Relaxed point defects in MnLiPO4 (Cmcm)

Each is one defect in a periodic cell, named by the atoms that it adds and removes. Nearby atoms may have rearranged, and its site needn't be the most stable one. Unless it was free, the lattice is the bulk crystal's, which may come from another functional.

One interstitial H atom (HLi4Mn4O16P4, net moment 1 μB), relaxed in r2SCAN with the lattice free:
29
Lattice="-5.6908 -0.092 -0.1358 -8.4533 -4.2671 6.0323 -16.7687 -0.1825 12.1272" pbc="T T T"
Mn -5.656 -0.102 -0.056
O -7.249 -0.365 1.439
O -4.046 -0.291 1.571
O -5.596 -2.152 3.307
P -11.269 -3.077 4.455
Li -8.421 -1.393 4.531
O -11.379 -2.201 5.697
O -14.311 -2.341 6.153
O -13.184 -0.342 7.079
P -14.243 -1.412 7.364
O -15.565 -0.582 7.49
Li -11.297 -2.83 7.606
O -13.991 -2.191 8.658
Mn -14.059 -4.294 9.067
O -16.879 -2.177 9.337
O -15.605 -4.016 10.521
Li -19.466 -1.613 10.474
O -18.105 -4.011 10.566
P -16.851 -3.075 10.575
O -16.809 -2.222 11.843
Mn -19.788 -4.364 12.092
O -19.6 -2.281 12.444
Li -22.579 -3.001 13.54
P -19.563 -1.413 13.7
H -20.586 -4.34 14.471
O -25.186 -2.346 14.851
Mn -25.084 -4.376 15.263
O -26.774 -4.174 16.648
O -23.55 -4.186 16.689
